Relaxed structures: Na4RaP2

A uniaxial stress strained Na4RaP2 along [1-100]. Positive strain is tensile. Indices refer to the conventional cell of the ordered crystal (R-3m). The atoms and the rest of the lattice relaxed, so that the only stress is the imposed one.

Na4RaP2 (R-3m), relaxed in PBEsol (our DFT code):
{"group": "R-3m", "cell": {"a": 4.893, "c": 26.012}, "sites": [["Na", "6c", 0, 0, 0.1389], ["Na", "6c", 0, 0, 0.4228], ["P", "6c", 0, 0, 0.2517], ["Ra", "3a", 0, 0, 0]]}

Na4RaP2 (R-3m), relaxed in r2SCAN (our DFT code):
{"group": "R-3m", "cell": {"a": 4.915, "c": 26.361}, "sites": [["Na", "6c", 0, 0, 0.1387], ["Na", "6c", 0, 0, 0.4232], ["P", "6c", 0, 0, 0.2501], ["Ra", "3a", 0, 0, 0]]}

Na4RaP2 (R-3m), relaxed in r2SCAN+D3(BJ)+SOC (our DFT code):
{"group": "R-3m", "cell": {"a": 4.876, "c": 26.05}, "sites": [["Na", "6c", 0, 0, 0.1386], ["Na", "6c", 0, 0, 0.4235], ["P", "6c", 0, 0, 0.2501], ["Ra", "3a", 0, 0, 0]]}

Na4RaP2 (R-3m), relaxed in N12-SX (VASP):
{"group": "R-3m", "cell": {"a": 4.875, "c": 26.066}, "sites": [["Na", "6c", 0, 0, 0.1388], ["Na", "6c", 0, 0, 0.4252], ["P", "6c", 0, 0, 0.2501], ["Ra", "3a", 0, 0, 0]]}

Na4RaP2 (R-3m), -1% uniaxial strain along [1-100], relaxed in HSE06 (our DFT code):
{"group": "C2/m", "cell": {"a": 8.417, "b": 4.926, "c": 9.225, "beta": 107.77}, "sites": [["Na", "4i", 0.0756, 0.5, 0.73], ["Na", "4i", 0.1386, 0, 0.4161], ["P", "4i", 0.2485, 0, 0.7511], ["Ra", "2a", 0, 0, 0]]}

Na4RaP2 (R-3m), -1% uniaxial strain along [1-100], relaxed in PBEsol (our DFT code):
{"group": "C2/m", "cell": {"a": 8.39, "b": 4.91, "c": 9.133, "beta": 107.91}, "sites": [["Na", "4i", 0.0762, 0.5, 0.7316], ["Na", "4i", 0.1389, 0, 0.4167], ["P", "4i", 0.2497, 0, 0.7546], ["Ra", "2a", 0, 0, 0]]}

Na4RaP2 (R-3m), -1% uniaxial strain along [1-100], relaxed in r2SCAN (our DFT code):
{"group": "C2/m", "cell": {"a": 8.424, "b": 4.93, "c": 9.243, "beta": 107.75}, "sites": [["Na", "4i", 0.076, 0.5, 0.7306], ["Na", "4i", 0.1385, 0, 0.416], ["P", "4i", 0.2483, 0, 0.7498], ["Ra", "2a", 0, 0, 0]]}

Na4RaP2 (R-3m), -1% uniaxial strain along [1-100], relaxed in r2SCAN+D3(BJ)+SOC (our DFT code):
{"group": "C2/m", "cell": {"a": 8.358, "b": 4.889, "c": 9.137, "beta": 107.83}, "sites": [["Na", "4i", 0.0756, 0.5, 0.7293], ["Na", "4i", 0.1384, 0, 0.4156], ["P", "4i", 0.2484, 0, 0.7498], ["Ra", "2a", 0, 0, 0]]}

Na4RaP2 (R-3m), -1% uniaxial strain along [1-100], relaxed in N12-SX (VASP):
{"group": "C2/m", "cell": {"a": 8.358, "b": 4.89, "c": 9.143, "beta": 107.83}, "sites": [["Na", "4i", 0.0737, 0.5, 0.7239], ["Na", "4i", 0.1386, 0, 0.4163], ["P", "4i", 0.2483, 0, 0.75], ["Ra", "2a", 0, 0, 0]]}

Na4RaP2 (R-3m), -2% uniaxial strain along [1-100], relaxed in HSE06 (our DFT code):
{"group": "C2/m", "cell": {"a": 8.332, "b": 4.941, "c": 9.236, "beta": 107.63}, "sites": [["Na", "4i", 0.0745, 0.5, 0.7296], ["Na", "4i", 0.1384, 0, 0.4159], ["P", "4i", 0.2466, 0, 0.7508], ["Ra", "2a", 0, 0, 0]]}

Na4RaP2 (R-3m), -2% uniaxial strain along [1-100], relaxed in PBEsol (our DFT code):
{"group": "C2/m", "cell": {"a": 8.305, "b": 4.925, "c": 9.146, "beta": 107.77}, "sites": [["Na", "4i", 0.0753, 0.5, 0.7312], ["Na", "4i", 0.1388, 0, 0.4165], ["P", "4i", 0.2479, 0, 0.7542], ["Ra", "2a", 0, 0, 0]]}

Na4RaP2 (R-3m), -2% uniaxial strain along [1-100], relaxed in r2SCAN (our DFT code):
{"group": "C2/m", "cell": {"a": 8.339, "b": 4.945, "c": 9.256, "beta": 107.63}, "sites": [["Na", "4i", 0.0749, 0.5, 0.7302], ["Na", "4i", 0.1384, 0, 0.4157], ["P", "4i", 0.2465, 0, 0.7494], ["Ra", "2a", 0, 0, 0]]}

Na4RaP2 (R-3m), -2% uniaxial strain along [1-100], relaxed in r2SCAN+D3(BJ)+SOC (our DFT code):
{"group": "C2/m", "cell": {"a": 8.274, "b": 4.903, "c": 9.149, "beta": 107.7}, "sites": [["Na", "4i", 0.0748, 0.5, 0.7289], ["Na", "4i", 0.1382, 0, 0.4154], ["P", "4i", 0.2468, 0, 0.7494], ["Ra", "2a", 0, 0, 0]]}

Na4RaP2 (R-3m), -2% uniaxial strain along [1-100], relaxed in N12-SX (VASP):
{"group": "C2/m", "cell": {"a": 8.273, "b": 4.906, "c": 9.156, "beta": 107.72}, "sites": [["Na", "4i", 0.0727, 0.5, 0.7235], ["Na", "4i", 0.1384, 0, 0.4162], ["P", "4i", 0.2466, 0, 0.7497], ["Ra", "2a", 0, 0, 0]]}

Na4RaP2 (R-3m), -3% uniaxial strain along [1-100], relaxed in HSE06 (our DFT code):
{"group": "C2/m", "cell": {"a": 8.247, "b": 4.956, "c": 9.248, "beta": 107.48}, "sites": [["Na", "4i", 0.0737, 0.5, 0.7292], ["Na", "4i", 0.1383, 0, 0.4157], ["P", "4i", 0.2449, 0, 0.7504], ["Ra", "2a", 0, 0, 0]]}

Na4RaP2 (R-3m), -3% uniaxial strain along [1-100], relaxed in PBEsol (our DFT code):
{"group": "C2/m", "cell": {"a": 8.22, "b": 4.94, "c": 9.16, "beta": 107.63}, "sites": [["Na", "4i", 0.0746, 0.5, 0.7307], ["Na", "4i", 0.1388, 0, 0.4163], ["P", "4i", 0.2462, 0, 0.7538], ["Ra", "2a", 0, 0, 0]]}

Na4RaP2 (R-3m), -3% uniaxial strain along [1-100], relaxed in r2SCAN (our DFT code):
{"group": "C2/m", "cell": {"a": 8.254, "b": 4.959, "c": 9.269, "beta": 107.49}, "sites": [["Na", "4i", 0.0742, 0.5, 0.7298], ["Na", "4i", 0.1383, 0, 0.4156], ["P", "4i", 0.2448, 0, 0.7491], ["Ra", "2a", 0, 0, 0]]}

Na4RaP2 (R-3m), -3% uniaxial strain along [1-100], relaxed in r2SCAN+D3(BJ)+SOC (our DFT code):
{"group": "C2/m", "cell": {"a": 8.189, "b": 4.916, "c": 9.161, "beta": 107.57}, "sites": [["Na", "4i", 0.0742, 0.5, 0.7285], ["Na", "4i", 0.1382, 0, 0.4153], ["P", "4i", 0.2454, 0, 0.7491], ["Ra", "2a", 0, 0, 0]]}

Na4RaP2 (R-3m), -3% uniaxial strain along [1-100], relaxed in N12-SX (VASP):
{"group": "C2/m", "cell": {"a": 8.189, "b": 4.921, "c": 9.17, "beta": 107.59}, "sites": [["Na", "4i", 0.0721, 0.5, 0.723], ["Na", "4i", 0.1383, 0, 0.4161], ["P", "4i", 0.2452, 0, 0.7494], ["Ra", "2a", 0, 0, 0]]}

Na4RaP2 (R-3m), -3% uniaxial strain along [1-100], other dimensions held, relaxed in HSE06 (our DFT code):
{"group": "C2/m", "cell": {"a": 8.247, "b": 4.909, "c": 9.191, "beta": 107.4}, "sites": [["Na", "4i", 0.0743, 0.5, 0.7287], ["Na", "4i", 0.1382, 0, 0.4155], ["P", "4i", 0.2463, 0, 0.7504], ["Ra", "2a", 0, 0, 0]]}

Na4RaP2 (R-3m), -3% uniaxial strain along [1-100], other dimensions held, relaxed in PBEsol (our DFT code):
{"group": "C2/m", "cell": {"a": 8.22, "b": 4.893, "c": 9.091, "beta": 107.54}, "sites": [["Na", "4i", 0.0753, 0.5, 0.7307], ["Na", "4i", 0.1387, 0, 0.4163], ["P", "4i", 0.2476, 0, 0.7539], ["Ra", "2a", 0, 0, 0]]}

Na4RaP2 (R-3m), -3% uniaxial strain along [1-100], other dimensions held, relaxed in r2SCAN (our DFT code):
{"group": "C2/m", "cell": {"a": 8.254, "b": 4.913, "c": 9.208, "beta": 107.38}, "sites": [["Na", "4i", 0.0746, 0.5, 0.7294], ["Na", "4i", 0.1382, 0, 0.4154], ["P", "4i", 0.2459, 0, 0.749], ["Ra", "2a", 0, 0, 0]]}

Na4RaP2 (R-3m), -3% uniaxial strain along [1-100], other dimensions held, relaxed in r2SCAN+D3(BJ)+SOC (our DFT code):
{"group": "C2/m", "cell": {"a": 8.189, "b": 4.874, "c": 9.105, "beta": 107.45}, "sites": [["Na", "4i", 0.0747, 0.5, 0.728], ["Na", "4i", 0.1381, 0, 0.415], ["P", "4i", 0.2465, 0, 0.749], ["Ra", "2a", 0, 0, 0]]}

Na4RaP2 (R-3m), -3% uniaxial strain along [1-100], other dimensions held, relaxed in N12-SX (VASP):
{"group": "C2/m", "cell": {"a": 8.189, "b": 4.874, "c": 9.108, "beta": 107.44}, "sites": [["Na", "4i", 0.0725, 0.5, 0.7222], ["Na", "4i", 0.1383, 0, 0.4157], ["P", "4i", 0.2464, 0, 0.7494], ["Ra", "2a", 0, 0, 0]]}
